Relaxed surfaces of MgSeCa2S2 (P3m1)

Miller indices refer to the conventional cell with roughly a = 4.0 Å, c = 9.7 Å. A slab's termination, or an adsorbate's site, needn't be the most stable one. Unless it was free, the lattice is the bulk crystal's, which may come from another functional.

A (01-12) slab (10 Ca, 5 Mg, 10 S and 5 Se atoms), relaxed in r2SCAN with the first 6 atoms held:
30
Lattice="3.972 0 0 0 11.9195 0 0 0 26.4268" pbc="T T F"
S 0 0.258 13.128
Mg 1.986 2.088 13.239
Ca 1.986 6.124 13.194
S 0 8.135 13.177
Ca 1.986 10.158 13.152
Se 0 3.99 13.299
S 0 4.158 7.485
Se 0 11.904 7.545
Ca 1.986 2.134 7.576
Ca 1.986 6.194 7.583
S 0 8.251 7.554
Mg 1.986 10.041 7.839
Mg 0 0.109 10.344
Ca 0 4.128 10.346
S 1.986 6.14 10.362
Ca 0 8.161 10.358
S 1.986 10.203 10.364
Se 1.986 1.995 10.454
S 1.986 2.236 15.934
Ca 0 0.218 15.993
Se 1.986 5.984 16.031
Ca 0 8.12 16.046
S 1.986 10.119 16.018
Mg 0 4.051 16.075
Mg 1.986 6.035 18.62
Ca 1.986 2.217 18.718
S 0 4.227 18.711
Ca 1.986 10.114 18.823
S 0 0.203 18.862
Se 0 7.928 19.011

A (11-20) slab (12 Ca, 6 Mg, 12 S and 6 Se atoms), relaxed in r2SCAN:
36
Lattice="6.8796 0 0 0 9.7337 0 0 0 24.9499" pbc="T T F"
Se 2.128 1.573 7.337
S 0.016 5.13 7.425
Ca 4.649 3.423 7.534
Ca 2.304 6.838 7.613
S 4.687 8.48 7.596
Mg 6.828 0.107 8.006
Mg 3.392 0.181 9.239
Ca 1.137 3.451 9.306
S 3.452 5.076 9.374
Ca 5.768 6.721 9.397
Se 5.646 1.739 9.544
S 1.201 8.378 9.55
Se 2.25 1.651 11.42
Ca 4.561 3.465 11.545
S 0.017 5.083 11.459
Ca 2.348 6.737 11.522
S 4.653 8.401 11.498
Mg 6.878 0.096 11.671
Mg 3.438 0.096 13.279
Ca 1.121 3.465 13.405
Ca 5.788 6.737 13.428
Se 5.69 1.651 13.53
S 3.457 5.083 13.491
S 1.213 8.401 13.452
Se 2.206 1.739 15.406
S 4.64 8.378 15.4
Ca 4.577 3.451 15.644
S 0.013 5.076 15.576
Ca 2.329 6.721 15.553
Mg 6.832 0.181 15.711
Mg 3.388 0.107 16.944
Ca 5.744 6.838 17.337
Ca 1.209 3.423 17.416
S 1.247 8.48 17.354
S 3.456 5.13 17.525
Se 5.568 1.573 17.613

A (01-13) slab (20 Ca, 10 Mg, 20 S and 10 Se atoms), relaxed in r2SCAN with the first 22 atoms held:
60
Lattice="7.9439 0 0 -1.986 14.1858 0 0 0 26.8213" pbc="T T F"
Ca 0 9.038 11.388
Ca 3.972 9.038 11.388
Se 1.986 6.967 11.913
Se 5.958 6.967 11.913
Mg 0 5.091 12.231
Mg 3.972 5.091 12.231
S 1.986 3.275 12.484
S 5.958 3.275 12.484
Ca 0 1.3 12.908
Ca 3.972 1.3 12.908
S 0 13.508 13.333
S 3.972 13.508 13.333
Ca 1.986 11.541 13.748
Ca 5.958 11.541 13.748
Se 0 9.469 14.273
Se 3.972 9.469 14.273
Mg 1.986 7.593 14.591
Mg 5.958 7.593 14.591
S 0 5.778 14.845
S 3.972 5.778 14.845
Ca 1.986 3.802 15.268
Ca 5.958 3.802 15.268
S -0.065 12.284 7.806
S 4.036 12.287 7.806
Mg 5.958 13.613 7.957
Ca 1.988 10.466 8.226
Ca 5.955 10.324 8.275
S 0.021 8.412 8.596
S 3.949 8.409 8.6
Ca 1.974 6.504 9.067
Ca 5.971 6.506 9.066
Se -0.002 4.38 9.442
Se 3.975 4.453 9.418
S 0 0.832 9.98
Mg 2.074 2.711 10.047
Mg 5.872 2.708 10.047
S 3.972 0.92 10.173
Ca 0.076 13.005 10.509
Ca 3.896 13.005 10.509
S 1.986 10.997 10.994
S 5.958 11.012 11
S 0 1.841 15.684
S 3.972 1.816 15.701
Ca -0.063 14.042 16.218
Ca 4.035 14.041 16.218
Se 5.958 11.87 16.676
Mg -0.079 9.963 16.782
Mg 4.051 9.963 16.783
Se 1.986 11.88 16.844
S 1.988 8.3 17.195
S 5.957 8.26 17.208
Ca 0.011 6.336 17.567
Ca 3.962 6.334 17.568
S 1.976 4.452 18.061
S 5.969 4.456 18.059
Ca 3.975 2.548 18.446
Ca -0.002 2.502 18.453
Mg 1.986 13.375 18.921
Se 1.965 0.554 19.085
Se 5.98 0.551 19.085

A (01-11) slab (20 Ca, 10 Mg, 20 S and 10 Se atoms), relaxed in r2SCAN with the first 30 atoms held:
60
Lattice="7.9439 0 0 -1.986 10.3236 0 0 0 31.2363" pbc="T T F"
S 0 7.101 11.764
S 3.972 7.101 11.764
Ca 1.986 9.053 12.29
Ca 5.958 9.053 12.29
S 1.986 0.68 12.817
S 5.958 0.68 12.817
Mg 0 2.411 13.421
Mg 3.972 2.411 13.421
Se 1.986 4.225 13.997
Se 5.958 4.225 13.997
Ca 0 6.307 14.477
Ca 3.972 6.307 14.477
S 1.986 8.247 15.007
S 5.958 8.247 15.007
Ca 0 10.2 15.533
Ca 3.972 10.2 15.533
S 0 1.826 16.06
S 3.972 1.826 16.06
Mg 1.986 3.557 16.665
Mg 5.958 3.557 16.665
Se 0 5.371 17.24
Se 3.972 5.371 17.24
Ca 1.986 7.453 17.72
Ca 5.958 7.453 17.72
S 0 9.393 18.251
S 3.972 9.393 18.251
Ca 0 1.022 18.777
Ca 3.972 1.022 18.777
S 1.986 2.972 19.303
S 5.958 2.972 19.303
Se 1.987 2.247 7.228
Ca 0.152 4.178 8.001
Ca 3.815 4.182 8.002
S 5.961 5.952 8.379
S 1.978 6.111 8.511
Ca 3.988 7.948 9.091
Ca -0.013 7.979 9.101
S 2.029 9.88 9.597
S 5.921 9.874 9.595
Mg 1.995 1.31 9.684
Mg 5.952 1.117 10.378
Se -0.034 3.065 10.631
Se 4.005 3.074 10.633
Ca 1.983 5.157 11.227
Ca 5.96 5.162 11.17
Mg 3.973 4.633 19.844
Mg -0.003 4.723 19.945
Se 1.955 6.57 20.463
Se 5.99 6.581 20.465
Ca 0.011 8.722 20.93
Ca 3.96 8.593 21.303
S 0.014 0.231 21.525
S 3.954 0.232 21.523
Ca 1.942 2.111 21.957
Ca 5.998 2.091 21.951
S 3.977 3.857 22.351
S -0.001 4.224 22.608
Mg 2.292 5.594 22.834
Mg 5.657 5.595 22.833
Se 3.973 7.198 23.877
